Relaxed structures from a DFT study of W on Ta's site in Ta (Im-3m)

They can include metastable forms and reference structures, such as a clean host or a free molecule. Learned potentials proposed many of the starting structures, and made any amorphous part.

A periodic cell (Ta215W), relaxed in r2SCAN:
216
Lattice="-9.9163 9.9163 9.9163 9.9163 -9.9163 9.9163 9.9163 9.9163 -9.9163" pbc="T T T"
Ta 8.292 8.292 -8.292
Ta 6.617 6.617 -6.617
Ta 9.916 6.617 -6.617
Ta 6.617 9.916 -6.617
Ta 4.958 4.958 -4.958
Ta 8.263 4.96 -4.96
Ta 11.569 4.96 -4.96
Ta 4.96 8.263 -4.96
Ta 8.263 8.263 -4.96
Ta 4.96 11.569 -4.96
Ta 3.299 3.299 -3.299
Ta 6.61 3.306 -3.306
Ta 9.916 3.307 -3.307
Ta 13.223 3.306 -3.306
Ta 3.306 6.61 -3.306
Ta 6.611 6.611 -3.307
Ta 9.916 6.612 -3.307
Ta 3.307 9.916 -3.307
Ta 6.612 9.916 -3.307
Ta 3.306 13.223 -3.306
Ta 4.956 1.653 -1.653
Ta 8.266 1.654 -1.654
Ta 11.566 1.654 -1.654
Ta 14.876 1.653 -1.653
Ta 1.653 4.956 -1.653
Ta 4.956 4.956 -1.653
Ta 8.263 4.958 -1.654
Ta 11.57 4.958 -1.654
Ta 1.654 8.266 -1.654
Ta 4.958 8.263 -1.654
Ta 8.263 8.263 -1.65
Ta 1.654 11.566 -1.654
Ta 4.958 11.57 -1.654
Ta 1.653 14.876 -1.653
Ta 1.624 1.624 -1.624
W 0 0 0
Ta 3.326 0 0
Ta 6.611 0 0
Ta 9.916 0 0
Ta 13.222 0 0
Ta 16.507 0 0
Ta 0 3.326 0
Ta 3.299 3.299 0
Ta 6.609 3.304 0
Ta 9.916 3.307 0
Ta 13.224 3.304 0
Ta 0 6.611 0
Ta 3.304 6.609 0
Ta 6.609 6.609 0
Ta 9.916 6.609 0
Ta 0 9.916 0
Ta 3.307 9.916 0
Ta 6.609 9.916 0
Ta 0 13.222 0
Ta 3.304 13.224 0
Ta 0 16.507 0
Ta 1.624 -1.624 1.624
Ta -1.624 1.624 1.624
Ta 1.624 1.624 1.624
Ta 4.956 -1.653 1.653
Ta 8.266 -1.654 1.654
Ta 11.566 -1.654 1.654
Ta 14.876 -1.653 1.653
Ta 4.956 1.653 1.653
Ta 8.266 1.654 1.654
Ta 11.566 1.654 1.654
Ta 14.876 1.653 1.653
Ta -1.653 4.956 1.653
Ta 1.653 4.956 1.653
Ta 4.956 4.956 1.653
Ta 8.263 4.958 1.654
Ta 11.57 4.958 1.654
Ta -1.654 8.266 1.654
Ta 1.654 8.266 1.654
Ta 4.958 8.263 1.654
Ta 8.263 8.263 1.65
Ta -1.654 11.566 1.654
Ta 1.654 11.566 1.654
Ta 4.958 11.57 1.654
Ta -1.653 14.876 1.653
Ta 1.653 14.876 1.653
Ta 3.299 -3.299 3.299
Ta 6.61 -3.306 3.306
Ta 9.916 -3.307 3.307
Ta 13.223 -3.306 3.306
Ta 0 0 3.326
Ta 3.299 0 3.299
Ta 6.609 0 3.304
Ta 9.916 0 3.307
Ta 13.224 0 3.304
Ta -3.299 3.299 3.299
Ta 0 3.299 3.299
Ta 3.299 3.299 3.299
Ta 6.61 3.306 3.306
Ta 9.916 3.307 3.307
Ta 13.223 3.306 3.306
Ta -3.306 6.61 3.306
Ta 0 6.609 3.304
Ta 3.306 6.61 3.306
Ta 6.611 6.611 3.307
Ta 9.916 6.612 3.307
Ta -3.307 9.916 3.307
Ta 0 9.916 3.307
Ta 3.307 9.916 3.307
Ta 6.612 9.916 3.307
Ta -3.306 13.223 3.306
Ta 0 13.224 3.304
Ta 3.306 13.223 3.306
Ta 4.958 -4.958 4.958
Ta 8.263 -4.96 4.96
Ta 11.569 -4.96 4.96
Ta 1.653 -1.653 4.956
Ta 4.956 -1.653 4.956
Ta 8.263 -1.654 4.958
Ta 11.57 -1.654 4.958
Ta -1.653 1.653 4.956
Ta 1.653 1.653 4.956
Ta 4.956 1.653 4.956
Ta 8.263 1.654 4.958
Ta 11.57 1.654 4.958
Ta -4.958 4.958 4.958
Ta -1.653 4.956 4.956
Ta 1.653 4.956 4.956
Ta 4.958 4.958 4.958
Ta 8.263 4.96 4.96
Ta 11.569 4.96 4.96
Ta -4.96 8.263 4.96
Ta -1.654 8.263 4.958
Ta 1.654 8.263 4.958
Ta 4.96 8.263 4.96
Ta 8.263 8.263 4.96
Ta -4.96 11.569 4.96
Ta -1.654 11.57 4.958
Ta 1.654 11.57 4.958
Ta 4.96 11.569 4.96
Ta 6.617 -6.617 6.617
Ta 9.916 -6.617 6.617
Ta 3.306 -3.306 6.61
Ta 6.611 -3.307 6.611
Ta 9.916 -3.307 6.612
Ta 0 0 6.611
Ta 3.304 0 6.609
Ta 6.609 0 6.609
Ta 9.916 0 6.609
Ta -3.306 3.306 6.61
Ta 0 3.304 6.609
Ta 3.306 3.306 6.61
Ta 6.611 3.307 6.611
Ta 9.916 3.307 6.612
Ta -6.617 6.617 6.617
Ta -3.307 6.611 6.611
Ta 0 6.609 6.609
Ta 3.307 6.611 6.611
Ta 6.617 6.617 6.617
Ta 9.916 6.617 6.617
Ta -6.617 9.916 6.617
Ta -3.307 9.916 6.612
Ta 0 9.916 6.609
Ta 3.307 9.916 6.612
Ta 6.617 9.916 6.617
Ta 8.292 -8.292 8.292
Ta 4.96 -4.96 8.263
Ta 8.263 -4.96 8.263
Ta 1.654 -1.654 8.266
Ta 4.958 -1.654 8.263
Ta 8.263 -1.65 8.263
Ta -1.654 1.654 8.266
Ta 1.654 1.654 8.266
Ta 4.958 1.654 8.263
Ta 8.263 1.65 8.263
Ta -4.96 4.96 8.263
Ta -1.654 4.958 8.263
Ta 1.654 4.958 8.263
Ta 4.96 4.96 8.263
Ta 8.263 4.96 8.263
Ta -8.292 8.292 8.292
Ta -4.96 8.263 8.263
Ta -1.65 8.263 8.263
Ta 1.65 8.263 8.263
Ta 4.96 8.263 8.263
Ta 8.292 8.292 8.292
Ta 6.617 -6.617 9.916
Ta 3.307 -3.307 9.916
Ta 6.612 -3.307 9.916
Ta 0 0 9.916
Ta 3.307 0 9.916
Ta 6.609 0 9.916
Ta -3.307 3.307 9.916
Ta 0 3.307 9.916
Ta 3.307 3.307 9.916
Ta 6.612 3.307 9.916
Ta -6.617 6.617 9.916
Ta -3.307 6.612 9.916
Ta 0 6.609 9.916
Ta 3.307 6.612 9.916
Ta 6.617 6.617 9.916
Ta 4.96 -4.96 11.569
Ta 1.654 -1.654 11.566
Ta 4.958 -1.654 11.57
Ta -1.654 1.654 11.566
Ta 1.654 1.654 11.566
Ta 4.958 1.654 11.57
Ta -4.96 4.96 11.569
Ta -1.654 4.958 11.57
Ta 1.654 4.958 11.57
Ta 4.96 4.96 11.569
Ta 3.306 -3.306 13.223
Ta 0 0 13.222
Ta 3.304 0 13.224
Ta -3.306 3.306 13.223
Ta 0 3.304 13.224
Ta 3.306 3.306 13.223
Ta 1.653 -1.653 14.876
Ta -1.653 1.653 14.876
Ta 1.653 1.653 14.876
Ta 0 0 16.507
